Relaxed structures from a DFT study of an adlayer of CoCp on Al/Co-terminated CoAl(110)

They can include metastable forms and reference structures, such as a clean host or a free molecule. Learned potentials proposed many of the starting structures, and made any amorphous part.

A slab (Al56C25Co61H25, net moment 16.2 μB), relaxed in rev-vdW-DF2 with the first 56 atoms held:
167
Lattice="13.9062 0 0 -4.6354 11.472 0 0 0 25" pbc="T T F"
Al 0 0 6
Al 6.953 0 6
Co 4.635 0.819 6
Co 11.589 0.819 6
Al 2.318 1.639 6
Al 9.271 1.639 6
Co 0 2.458 6
Co 6.953 2.458 6
Al 4.635 3.278 6
Al 11.589 3.278 6
Co 2.318 4.097 6
Co 9.271 4.097 6
Al 0 4.917 6
Al 6.953 4.917 6
Co -2.318 5.736 6
Co 4.635 5.736 6
Al 2.318 6.555 6
Al 9.271 6.555 6
Co 0 7.375 6
Co 6.953 7.375 6
Al -2.318 8.194 6
Al 4.635 8.194 6
Co 2.318 9.014 6
Co 9.271 9.014 6
Al 0 9.833 6
Al 6.953 9.833 6
Co -2.318 10.653 6
Co 4.635 10.653 6
Al 3.477 0 8.007
Al 10.43 0 8.007
Co 1.159 0.819 8.007
Co 8.112 0.819 8.007
Al 5.794 1.639 8.007
Al 12.747 1.639 8.007
Co 3.477 2.458 8.007
Co 10.43 2.458 8.007
Al 1.159 3.278 8.007
Al 8.112 3.278 8.007
Co -1.159 4.097 8.007
Co 5.794 4.097 8.007
Al 3.477 4.917 8.007
Al 10.43 4.917 8.007
Co 1.159 5.736 8.007
Co 8.112 5.736 8.007
Al -1.159 6.555 8.007
Al 5.794 6.555 8.007
Co 3.477 7.375 8.007
Co 10.43 7.375 8.007
Al 1.159 8.194 8.007
Al 8.112 8.194 8.007
Co -1.159 9.014 8.007
Co 5.794 9.014 8.007
Al -3.477 9.833 8.007
Al 3.477 9.833 8.007
Co 1.159 10.653 8.007
Co 8.112 10.653 8.007
Al 0.016 0.006 9.973
Al 6.959 0.007 10.025
Co 4.632 0.815 10.028
Co 11.596 0.803 10.002
Al 2.319 1.636 10.026
Al 9.268 1.636 10.019
Co 0.01 2.451 9.999
Co 6.95 2.46 10.034
Al 4.636 3.272 9.992
Al 11.581 3.274 9.987
Co 2.325 4.084 10.001
Co 9.256 4.103 10.002
Al -0.001 4.919 10.002
Al 6.954 4.918 10.02
Co 4.651 5.724 10.009
Co 11.58 5.752 10.003
Al 2.324 6.557 9.989
Al 9.272 6.564 9.975
Co -0.012 7.384 9.995
Co 6.953 7.376 10.03
Al -2.318 8.201 10.024
Al 4.628 8.186 10.001
Co 2.311 9.031 10.004
Co 9.274 9.019 10.035
Al -0.012 9.83 9.976
Al 6.952 9.827 10.013
Co 4.634 10.648 10.028
Co -2.32 10.653 10.031
Co 10.438 2.464 11.921
Co -1.191 4.087 11.898
Co 1.183 5.754 11.901
Co 3.476 7.367 11.918
Co 1.119 10.634 11.946
Co 8.158 10.671 11.942
Co 1.143 0.815 12.002
Co 8.085 0.8 12.042
Co 3.48 2.464 11.996
Co 5.79 4.095 11.977
Co 8.143 5.764 11.966
Co 10.421 7.365 11.977
Co -1.143 9.024 11.996
Co 5.796 9.014 11.984
Al 12.731 1.665 12.088
Al 1.114 3.338 12.124
Al 3.463 4.935 12.101
Al 10.433 4.892 12.094
Al -1.113 6.512 12.144
Al 1.176 8.165 12.075
Al 3.45 0.017 12.196
Al 10.414 0.034 12.16
Al 5.784 1.633 12.182
Al 8.144 3.259 12.19
Al 5.783 6.574 12.211
Al 8.115 8.189 12.21
Al -3.455 9.825 12.228
Al 3.483 9.801 12.189
Co 7.033 4.931 13.746
Co 6.994 9.931 13.716
Co 2.167 1.882 13.786
Co -2.218 8.026 13.773
Co 2.206 11.319 13.808
H 0.939 8.839 14.697
H 0.504 4.089 14.76
H 11.682 5.303 14.822
H 5.143 3.156 14.863
H -0.465 11.131 14.945
H 11.603 1.016 15.028
H 7.773 2.517 15.076
C 1.125 3.256 15.087
C -2.246 6.346 15.137
H 9.479 6.83 15.101
C 1.327 9.784 15.063
H 4.814 10.959 15.135
H -0.34 1.581 15.214
C 5.942 3.826 15.161
C 0.581 10.992 15.207
C 6.979 11.418 15.229
C 0.678 1.926 15.336
C 7.333 3.494 15.262
H 3.145 4.193 15.292
C 10.495 7.152 15.306
C 5.816 10.603 15.316
H 9.152 10.884 15.323
C 2.519 3.31 15.377
H -0.07 6.818 15.389
C -1.107 7.148 15.435
C 8.116 10.576 15.396
C 5.8 5.215 15.464
H 4.872 5.783 15.466
H 3.448 9.284 15.53
C 2.655 10.025 15.505
C 8.041 4.675 15.623
C 7.65 9.246 15.611
C 6.224 9.258 15.56
C 7.095 5.733 15.749
C -2.988 8.447 15.733
H 5.571 8.395 15.664
C 6.086 0.503 15.75
C 1.793 1.16 15.79
C 2.926 2.019 15.819
H 9.114 4.743 15.781
C -1.569 8.443 15.808
H 8.283 8.386 15.786
C 2.73 11.388 15.929
H 5.838 1.522 16.014
H 7.31 6.754 16.038
H -3.627 9.284 15.989
H 1.79 0.113 16.083
H -0.95 9.271 16.131
H 3.914 1.739 16.16
H 8.222 0.416 16.372

A slab (Al56C30Co62H30, net moment 16.6 μB), relaxed in rev-vdW-DF2 with the first 56 atoms held:
178
Lattice="13.9062 0 0 -4.6354 11.472 0 0 0 25" pbc="T T F"
Al 0 0 6
Al 6.953 0 6
Co 4.635 0.819 6
Co 11.589 0.819 6
Al 2.318 1.639 6
Al 9.271 1.639 6
Co 0 2.458 6
Co 6.953 2.458 6
Al 4.635 3.278 6
Al 11.589 3.278 6
Co 2.318 4.097 6
Co 9.271 4.097 6
Al 0 4.917 6
Al 6.953 4.917 6
Co -2.318 5.736 6
Co 4.635 5.736 6
Al 2.318 6.555 6
Al 9.271 6.555 6
Co 0 7.375 6
Co 6.953 7.375 6
Al -2.318 8.194 6
Al 4.635 8.194 6
Co 2.318 9.014 6
Co 9.271 9.014 6
Al 0 9.833 6
Al 6.953 9.833 6
Co -2.318 10.653 6
Co 4.635 10.653 6
Al 3.477 0 8.007
Al 10.43 0 8.007
Co 1.159 0.819 8.007
Co 8.112 0.819 8.007
Al 5.794 1.639 8.007
Al 12.747 1.639 8.007
Co 3.477 2.458 8.007
Co 10.43 2.458 8.007
Al 1.159 3.278 8.007
Al 8.112 3.278 8.007
Co -1.159 4.097 8.007
Co 5.794 4.097 8.007
Al 3.477 4.917 8.007
Al 10.43 4.917 8.007
Co 1.159 5.736 8.007
Co 8.112 5.736 8.007
Al -1.159 6.555 8.007
Al 5.794 6.555 8.007
Co 3.477 7.375 8.007
Co 10.43 7.375 8.007
Al 1.159 8.194 8.007
Al 8.112 8.194 8.007
Co -1.159 9.014 8.007
Co 5.794 9.014 8.007
Al -3.477 9.833 8.007
Al 3.477 9.833 8.007
Co 1.159 10.653 8.007
Co 8.112 10.653 8.007
Al 4.635 3.275 9.943
Al 6.959 0.017 9.977
Co 4.619 0.827 9.998
Co 11.596 0.813 10.029
Al 2.303 1.626 10.015
Al 9.271 1.639 9.995
Co -0.007 2.454 10.025
Co 6.957 2.479 9.987
Al 11.581 3.27 10.016
Co 2.311 4.098 10.002
Co 9.266 4.1 10.026
Al 0.006 4.923 10.021
Al 6.96 4.924 10.009
Co -2.309 5.736 10.034
Co 4.633 5.755 10.012
Al 2.311 6.551 10.012
Al 9.28 6.558 10.028
Co -0.014 7.378 9.983
Co 6.948 7.368 10.021
Al 4.624 8.178 10.012
Co 2.332 9.012 9.967
Co 9.282 9.009 10.037
Al -0.013 9.847 9.998
Al 6.966 9.828 10.021
Co -2.318 10.641 10.042
Co 4.663 10.643 9.979
Al 9.27 11.466 10.029
Al -2.311 8.192 10.051
Co 8.124 0.822 11.899
Co 3.512 2.469 11.916
Co 5.76 4.057 11.916
Al 1.187 8.264 11.906
Co 1.176 10.694 11.886
Co 1.183 0.818 12.034
Co 10.422 2.457 12.004
Co -1.169 4.058 11.964
Al 3.502 4.894 12.015
Co 1.175 5.725 11.98
Co 8.083 5.713 11.99
Co 10.46 7.378 12.047
Co 5.791 8.985 11.964
Al 3.498 9.881 11.979
Co 8.103 10.607 12.041
Al 10.416 0.028 12.149
Al 5.837 1.621 12.051
Al 1.17 3.261 12.113
Co 3.421 7.36 12.085
Al 8.104 8.174 12.144
Co -1.106 8.989 12.06
Al 12.756 1.586 12.208
Al 8.11 3.232 12.2
Al 10.417 4.904 12.152
Al -1.172 6.502 12.18
Al 5.765 6.534 12.188
Al -3.442 9.832 12.181
Al -1.132 11.447 12.176
H 3.602 7.355 13.667
Co 2.487 1.7 13.785
Co 11.639 3.244 13.817
Co 6.823 4.766 13.758
Co 6.726 9.889 13.813
C 2.364 7.492 13.872
Co 0.127 7.681 13.878
Co -2.265 8.189 14.003
H 1.941 5.317 14.306
H 5.271 2.212 14.437
H 2.099 9.693 14.388
H 0.392 4.023 14.53
C 1.716 6.359 14.529
C 1.871 8.654 14.617
H 9.307 5.583 14.655
H 8.85 8.173 14.689
H 3.924 10.213 14.693
H 10.219 0.807 14.843
H -3.759 10.525 14.751
C 4.296 2.064 14.887
C -0.564 3.767 14.969
H 3.558 4.162 15.086
C 8.353 5.271 15.057
H -1.582 5.744 15.055
H 7.19 7.184 15.14
C 9.834 8.326 15.112
C -3.383 9.581 15.142
C 4.939 10.16 15.067
H -0.411 11.335 15.115
H -0.394 1.556 15.235
C 3.387 3.1 15.242
C 5.822 11.268 15.158
C 3.732 0.819 15.271
H 8.593 3.043 15.257
C 7.965 3.926 15.349
C -1.603 4.684 15.284
C 7.233 6.119 15.311
C -0.985 2.46 15.357
C 0.927 6.811 15.622
H 5.181 8.009 15.607
C 5.606 9.008 15.555
C 6.152 5.301 15.749
C 1.035 8.232 15.68
C 7.051 10.796 15.722
C 6.613 3.955 15.786
C 10.633 7.366 15.779
C -2.141 9.362 15.802
C 2.457 1.088 15.864
C 2.261 2.497 15.856
C 11.629 2.587 15.94
C 11.25 3.952 15.895
H 5.158 5.644 16.028
H 10.371 6.341 15.987
C 6.906 9.405 15.976
H -1.38 10.095 16.019
H 7.931 11.383 15.958
H 6.041 3.1 16.125
C -2.076 7.997 16.187
H 1.776 0.367 16.305
H 1.404 3.014 16.273
H 10.32 4.344 16.289
H 0.396 6.164 16.316
H 11.046 1.798 16.399
H 0.593 8.887 16.426
H 7.651 8.774 16.452
H -1.286 7.527 16.761

A slab (Al56C30Co62H30, net moment 15.4 μB), relaxed in rev-vdW-DF2 with the first 56 atoms held:
178
Lattice="13.9062 0 0 -4.6354 11.472 0 0 0 25" pbc="T T F"
Al 0 0 6
Al 6.953 0 6
Co 4.635 0.819 6
Co 11.589 0.819 6
Al 2.318 1.639 6
Al 9.271 1.639 6
Co 0 2.458 6
Co 6.953 2.458 6
Al 4.635 3.278 6
Al 11.589 3.278 6
Co 2.318 4.097 6
Co 9.271 4.097 6
Al 0 4.917 6
Al 6.953 4.917 6
Co -2.318 5.736 6
Co 4.635 5.736 6
Al 2.318 6.555 6
Al 9.271 6.555 6
Co 0 7.375 6
Co 6.953 7.375 6
Al -2.318 8.194 6
Al 4.635 8.194 6
Co 2.318 9.014 6
Co 9.271 9.014 6
Al 0 9.833 6
Al 6.953 9.833 6
Co -2.318 10.653 6
Co 4.635 10.653 6
Al 3.477 0 8.007
Al 10.43 0 8.007
Co 1.159 0.819 8.007
Co 8.112 0.819 8.007
Al 5.794 1.639 8.007
Al 12.747 1.639 8.007
Co 3.477 2.458 8.007
Co 10.43 2.458 8.007
Al 1.159 3.278 8.007
Al 8.112 3.278 8.007
Co -1.159 4.097 8.007
Co 5.794 4.097 8.007
Al 3.477 4.917 8.007
Al 10.43 4.917 8.007
Co 1.159 5.736 8.007
Co 8.112 5.736 8.007
Al -1.159 6.555 8.007
Al 5.794 6.555 8.007
Co 3.477 7.375 8.007
Co 10.43 7.375 8.007
Al 1.159 8.194 8.007
Al 8.112 8.194 8.007
Co -1.159 9.014 8.007
Co 5.794 9.014 8.007
Al -3.477 9.833 8.007
Al 3.477 9.833 8.007
Co 1.159 10.653 8.007
Co 8.112 10.653 8.007
Al 6.95 0.011 9.982
Co 4.615 0.818 10.026
Co 11.592 0.795 9.994
Al 2.321 1.638 10.041
Al 9.279 1.638 9.997
Co 0.009 2.449 10.001
Co 6.95 2.478 9.997
Al 4.627 3.259 10.023
Al 11.586 3.271 9.976
Co 2.314 4.1 10.016
Co 9.259 4.104 9.982
Al 0.01 4.922 10.049
Al 6.962 4.923 10.008
Co 4.644 5.738 10.014
Co -2.306 5.754 10.006
Al 2.31 6.55 10.018
Al 9.284 6.564 10.011
Co -0.003 7.378 10.026
Co 6.957 7.377 10.013
Al -2.319 8.2 10.03
Al 4.631 8.183 9.994
Co 2.312 9.011 9.988
Co 9.27 9.006 10.027
Al 6.957 9.826 10.016
Al -0.011 9.852 10.004
Co 4.655 10.645 9.982
Co -2.318 10.654 10.042
Al 9.266 11.46 9.996
Co 8.111 0.814 11.882
Co 10.454 2.454 11.907
Co -1.23 4.07 11.905
Co 1.147 0.788 11.97
Al 5.78 1.664 12.043
Co 5.868 4.111 11.989
Al 3.582 4.876 12.011
Al 10.415 4.876 12.032
Co 8.117 5.73 11.982
Co 3.429 7.38 11.997
Co 10.457 7.379 12.012
Al 1.117 8.271 12.029
Co 5.787 9.007 11.962
Co -1.143 9.062 12.032
Al 3.48 9.854 11.983
Co 8.095 10.622 12.003
Co 1.133 10.686 11.952
Al 12.714 1.626 12.074
Co 3.416 2.434 12.084
Al 1.051 3.272 12.107
Co 1.258 5.745 12.116
Al -1.113 6.528 12.146
Al 5.835 6.564 12.143
Al -3.469 9.809 12.149
Al 10.408 0.04 12.199
Al 8.178 3.225 12.151
Al 8.11 8.181 12.188
Al 3.461 0.018 12.347
H 3.119 7.643 13.585
C 2.734 6.494 13.662
Co 7.156 4.738 13.822
Co 6.823 9.841 13.804
Co 2.517 3.926 13.875
Co 1.885 1.695 13.965
Co -1.961 8.063 13.979
Co 0.121 9.737 13.991
C 1.329 6.309 14.065
H 2.529 11.413 14.145
H 9.568 6.395 14.153
H 0.678 7.178 14.262
H 9.01 11.325 14.363
C 3.536 5.615 14.531
H 4.621 5.644 14.55
H -1.943 5.202 14.659
C 10.401 6.829 14.7
C 1.797 10.871 14.738
H 7.455 2.004 14.819
C 0.437 0.484 14.902
C -2.261 6.182 15.015
H 4.822 8.126 15.008
H 4.348 10.813 15.011
H 4.846 0.95 15.063
H -0.686 2.421 15.087
C 1.352 5.229 15.067
H 2.758 8.864 15.051
C 7.368 3.034 15.155
H 9.509 3.696 15.217
C 1.924 9.534 15.223
C 5.284 10.319 15.248
H -2.428 10.618 15.16
C 0.204 1.83 15.302
H 5.15 3.323 15.35
C 5.531 8.912 15.251
C 0.589 11.422 15.26
C 1.735 0.103 15.358
C 8.457 3.924 15.379
C 10.364 8.075 15.401
H 9.555 8.793 15.351
C 6.156 3.725 15.456
C 2.693 5.019 15.515
H 0.455 4.876 15.574
C 6.885 8.708 15.645
C 6.483 10.98 15.634
H 11.254 0.584 15.718
H 7.381 7.747 15.735
C 7.92 5.159 15.84
C 6.503 5.039 15.892
C -1.543 7.035 15.882
C 7.465 9.984 15.893
C 1.347 2.266 16.031
C 0.804 9.264 16.04
C 2.292 1.208 16.065
H 8.502 6.025 16.136
C -2.333 8.2 16.125
C -0.014 10.429 16.07
H 5.821 5.809 16.244
H -0.571 6.815 16.309
H 8.47 10.179 16.251
H 3.034 4.486 16.402
H 3.259 1.255 16.557
H 1.434 3.202 16.566
H 0.64 8.348 16.597
H -0.914 10.555 16.658
H -2.078 9.014 16.793

A slab (Al56C35Co63H35, net moment 4.2 μB), relaxed in rev-vdW-DF2 with the first 56 atoms held:
189
Lattice="13.9062 0 0 -4.6354 11.472 0 0 0 25" pbc="T T F"
Al 0 0 6
Al 6.953 0 6
Co 4.635 0.819 6
Co 11.589 0.819 6
Al 2.318 1.639 6
Al 9.271 1.639 6
Co 0 2.458 6
Co 6.953 2.458 6
Al 4.635 3.278 6
Al 11.589 3.278 6
Co 2.318 4.097 6
Co 9.271 4.097 6
Al 0 4.917 6
Al 6.953 4.917 6
Co -2.318 5.736 6
Co 4.635 5.736 6
Al 2.318 6.555 6
Al 9.271 6.555 6
Co 0 7.375 6
Co 6.953 7.375 6
Al -2.318 8.194 6
Al 4.635 8.194 6
Co 2.318 9.014 6
Co 9.271 9.014 6
Al 0 9.833 6
Al 6.953 9.833 6
Co -2.318 10.653 6
Co 4.635 10.653 6
Al 3.477 0 8.007
Al 10.43 0 8.007
Co 1.159 0.819 8.007
Co 8.112 0.819 8.007
Al 5.794 1.639 8.007
Al 12.747 1.639 8.007
Co 3.477 2.458 8.007
Co 10.43 2.458 8.007
Al 1.159 3.278 8.007
Al 8.112 3.278 8.007
Co -1.159 4.097 8.007
Co 5.794 4.097 8.007
Al 3.477 4.917 8.007
Al 10.43 4.917 8.007
Co 1.159 5.736 8.007
Co 8.112 5.736 8.007
Al -1.159 6.555 8.007
Al 5.794 6.555 8.007
Co 3.477 7.375 8.007
Co 10.43 7.375 8.007
Al 1.159 8.194 8.007
Al 8.112 8.194 8.007
Co -1.159 9.014 8.007
Co 5.794 9.014 8.007
Al -3.477 9.833 8.007
Al 3.477 9.833 8.007
Co 1.159 10.653 8.007
Co 8.112 10.653 8.007
Al 0.01 0.011 10.023
Al 6.961 0.004 10.027
Co 4.641 0.836 9.996
Co 11.614 0.827 9.982
Al 2.311 1.638 10.025
Al 9.275 1.636 10.018
Co 0.009 2.449 10.031
Co 6.945 2.463 10.012
Al 11.609 3.285 9.999
Co 2.313 4.076 10
Co 9.269 4.123 9.999
Al -0.003 4.902 10.018
Al 6.949 4.912 10.042
Co -2.316 5.739 9.97
Co 4.638 5.708 9.999
Al 2.306 6.543 9.984
Al 9.276 6.567 10.026
Co -0.021 7.39 9.995
Co 6.96 7.365 9.995
Al -2.32 8.204 10.046
Al 4.629 8.193 10.01
Co 2.318 9.005 9.985
Co 9.277 9.015 10.004
Al -0.012 9.835 10.022
Al 6.956 9.835 10.008
Co 4.617 10.649 10.007
Co -2.317 10.651 10.015
Al 4.633 3.271 10.057
Al 10.457 0.007 11.949
Co 10.516 2.45 11.901
Co 1.178 5.737 11.912
Co 1.182 10.627 11.909
Al 3.534 0.049 12.035
Co 3.41 2.441 12.006
Al 8.213 3.269 11.979
Co -1.168 4.089 12.017
Al 3.446 4.904 12.027
Al 10.397 4.924 12.043
Co 8.06 5.806 12.042
Al -1.122 6.596 12.012
Al 5.678 6.559 11.99
Co 3.437 7.349 11.981
Co 10.448 7.346 11.978
Al 1.162 8.184 12.019
Al 8.132 8.254 12.039
Co 5.783 8.999 11.985
Co 8.131 10.701 11.968
Co 1.18 0.811 12.071
Co 8.133 0.786 12.075
Al 5.779 1.61 12.091
Co 5.838 4.056 12.129
Co -1.194 9.076 12.117
Al -3.543 9.82 12.083
Al 3.479 9.773 12.1
Al 12.796 1.647 12.2
Al 1.131 3.278 12.182
H 8.563 5.218 13.528
H 5.461 4.753 13.596
H -1.146 8.234 13.607
H 8.577 0.033 13.74
Co -1.961 5.323 13.79
Co 6.816 7.399 13.775
Co 7.096 2.64 13.931
Co 4.555 8.239 13.916
Co -2.366 10.769 13.852
C 7.533 5.561 14.011
H 6.652 10.266 14.049
Co 0.012 0.124 14.128
Co 1.957 1.685 14.158
H 4.588 2.894 14.212
C 6.481 4.501 14.215
C 8.111 0.896 14.281
C -1.167 9.192 14.269
H 0.989 9.637 14.403
H 9.841 2.317 14.519
H 2.468 4.521 14.672
C 7.429 10.721 14.656
H 6.045 0.127 14.784
C 8.854 1.997 14.841
C 3.702 2.653 14.787
H 11.417 1.377 14.906
C 0.049 9.571 14.94
C 6.838 0.842 14.975
H -1.188 2.969 15.047
H 0.565 5.015 14.97
H 2.018 7.43 15.034
H 8.726 8.953 15.036
H 2.599 10.084 14.985
C 2.593 3.512 15.064
C 12.117 0.587 15.151
C -0.486 5.082 15.223
H -3.152 8.682 15.19
C 3.275 9.282 15.227
C 8.503 9.997 15.243
C -1.426 4.004 15.255
C 7.74 6.246 15.258
C 2.973 7.891 15.274
C -2.198 9.191 15.294
H 4.166 0.581 15.541
C 3.507 1.442 15.52
C -1.172 6.287 15.531
H 8.663 6.759 15.528
C 11.199 4.561 15.587
C 6.049 4.717 15.621
H -0.71 7.263 15.622
C 4.624 9.475 15.63
H 10.27 4.019 15.717
C 4.148 7.215 15.692
H 5.128 10.432 15.727
C 8.039 2.607 15.819
C 11.366 5.965 15.755
H 4.244 6.146 15.825
C 6.813 1.87 15.933
C 5.18 8.196 15.916
C 1.722 2.836 15.957
H 10.59 6.669 16.034
C 13.207 0.677 16.058
H 5.238 4.169 16.096
C 9.203 10.875 16.116
C 2.289 1.56 16.241
C 6.829 5.66 16.223
H 6.166 8.027 16.334
C -0.206 9.777 16.297
H 0.802 3.237 16.367
H 8.276 3.506 16.381
C -1.582 9.545 16.522
H -0.428 1.553 16.635
H 5.996 2.089 16.615
H -3.846 10.609 16.72
H 1.893 0.814 16.918
H 0.524 10.074 17.051
H 6.762 5.95 17.273
H -2.07 9.569 17.497

A slab (Al56C35Co63H35, net moment 8.6 μB), relaxed in rev-vdW-DF2 with the first 56 atoms held:
189
Lattice="13.9062 0 0 -4.6354 11.472 0 0 0 25" pbc="T T F"
Al 0 0 6
Al 6.953 0 6
Co 4.635 0.819 6
Co 11.589 0.819 6
Al 2.318 1.639 6
Al 9.271 1.639 6
Co 0 2.458 6
Co 6.953 2.458 6
Al 4.635 3.278 6
Al 11.589 3.278 6
Co 2.318 4.097 6
Co 9.271 4.097 6
Al 0 4.917 6
Al 6.953 4.917 6
Co -2.318 5.736 6
Co 4.635 5.736 6
Al 2.318 6.555 6
Al 9.271 6.555 6
Co 0 7.375 6
Co 6.953 7.375 6
Al -2.318 8.194 6
Al 4.635 8.194 6
Co 2.318 9.014 6
Co 9.271 9.014 6
Al 0 9.833 6
Al 6.953 9.833 6
Co -2.318 10.653 6
Co 4.635 10.653 6
Al 3.477 0 8.007
Al 10.43 0 8.007
Co 1.159 0.819 8.007
Co 8.112 0.819 8.007
Al 5.794 1.639 8.007
Al 12.747 1.639 8.007
Co 3.477 2.458 8.007
Co 10.43 2.458 8.007
Al 1.159 3.278 8.007
Al 8.112 3.278 8.007
Co -1.159 4.097 8.007
Co 5.794 4.097 8.007
Al 3.477 4.917 8.007
Al 10.43 4.917 8.007
Co 1.159 5.736 8.007
Co 8.112 5.736 8.007
Al -1.159 6.555 8.007
Al 5.794 6.555 8.007
Co 3.477 7.375 8.007
Co 10.43 7.375 8.007
Al 1.159 8.194 8.007
Al 8.112 8.194 8.007
Co -1.159 9.014 8.007
Co 5.794 9.014 8.007
Al -3.477 9.833 8.007
Al 3.477 9.833 8.007
Co 1.159 10.653 8.007
Co 8.112 10.653 8.007
Al 6.947 0.008 10.032
Co 4.634 0.838 10.013
Co 11.592 0.816 9.983
Al 2.326 1.641 10.023
Al 9.269 1.642 10.043
Co 0 2.453 10.002
Co 6.961 2.457 10.033
Al 4.646 3.287 10.04
Co 2.326 4.103 9.999
Co 9.282 4.08 10.033
Al 0.005 4.918 10.023
Al 6.969 4.9 10.019
Co -2.303 5.728 9.994
Co 4.634 5.749 10.02
Al 9.282 6.549 9.963
Al 2.313 6.558 10.036
Co 0.008 7.365 9.995
Co 6.949 7.376 10.009
Al -2.316 8.194 9.99
Al 4.64 8.205 10.027
Co 2.312 9.011 9.989
Co 9.255 9.031 9.986
Al -0.001 9.836 9.966
Al 6.936 9.825 10.028
Co 4.628 10.646 10
Co -2.339 10.659 9.978
Al 9.255 11.467 10.006
Al 11.604 3.283 10.058
Co 10.394 7.343 11.871
Co -1.125 9.065 11.87
Co 1.117 0.728 11.991
Co 8.091 0.774 12.05
Co 3.529 2.437 12.018
Co 10.45 2.438 12.005
Al 1.178 3.212 12.008
Co 5.872 4.125 12.038
Co 1.134 5.726 12.009
Co 8.178 5.747 11.973
Al 5.866 6.508 12.045
Co 3.515 7.408 12.005
Al 8.133 8.2 12.032
Co 1.096 10.623 11.972
Co 8.105 10.658 12.015
Al -1.182 11.465 12.029
Al 5.776 11.461 12.003
Al 5.838 1.618 12.136
Al 12.782 1.696 12.077
Co -1.055 4.191 12.057
Al 3.441 4.931 12.084
Al 10.482 4.888 12.08
Al -1.192 6.626 12.069
Al 1.152 8.151 12.105
Co 5.751 8.985 12.093
Al -3.454 9.755 12.073
Al 3.328 9.808 12.053
Al 8.143 3.236 12.216
H 3.83 2.219 13.643
C 5.134 7.79 13.682
Co 4.429 10.702 13.835
Co 11.662 0.703 13.912
Co 7.211 4.97 13.87
Co 9.358 11.231 13.878
Co 6.752 0.044 14.017
Co 1.648 4.459 13.976
H 5.643 6.854 14.008
C 3.678 7.786 13.978
C 3.12 2.975 14.148
Co -0.11 5.934 14.1
H 3.208 6.869 14.363
H -2.709 7.259 14.359
H -0.496 8.76 14.439
C 5.702 9 14.369
H 10.28 3.075 14.542
H 6.765 9.163 14.527
H -2.219 10.236 14.489
H 1.373 1.65 14.564
H 5.572 2.552 14.604
H 4.482 4.715 14.576
H 3.92 0.346 14.668
H -0.948 3.112 14.734
H 9.525 8.66 14.679
C 1.923 2.554 14.819
C 3.554 4.189 14.801
C 3.468 8.965 14.839
C -1.791 6.989 14.879
C -0.62 7.797 14.932
C 4.934 0.416 15.049
C 5.787 1.567 15.008
C 10.887 2.287 14.981
H 9.753 5.815 15.025
C 12.312 2.301 15.072
H 7.752 7.593 15.165
C -3.025 10.376 15.214
C 8.733 5.594 15.315
C 4.716 9.466 15.311
C 7.673 6.535 15.385
H 2.527 9.09 15.356
C 9.785 9.454 15.378
C 10.417 1.052 15.541
C -1.554 5.81 15.645
H 9.378 0.758 15.651
C 12.727 1.067 15.677
C 6.992 1.241 15.698
C 8.222 4.329 15.712
C 0.351 7.111 15.729
C 0.989 10.858 15.73
H 8.816 3.434 15.834
C 2.627 4.491 15.841
H 11.657 4.989 15.805
C 6.505 5.854 15.824
H 7.812 1.916 15.882
C 1.629 3.47 15.856
H 0.595 9.867 15.936
C 11.554 0.306 15.974
H -0.169 0.805 16.005
C 6.839 4.487 16.014
H 5.535 6.306 16.021
H 1.351 7.459 15.974
C 2.255 11.37 16.14
C -0.251 5.905 16.201
H 4.913 9.964 16.262
H 6.168 3.722 16.39
H 0.799 3.366 16.548
H 2.69 5.344 16.513
H 6.922 10.803 16.451
C -2.848 11.036 16.479
H 2.545 0.314 16.702
C 9.306 9.584 16.695
H 2.996 10.834 16.725
H 0.19 5.209 16.903
H 8.483 9.016 17.13
C -3.811 10.55 17.367
H -3.955 10.882 18.395
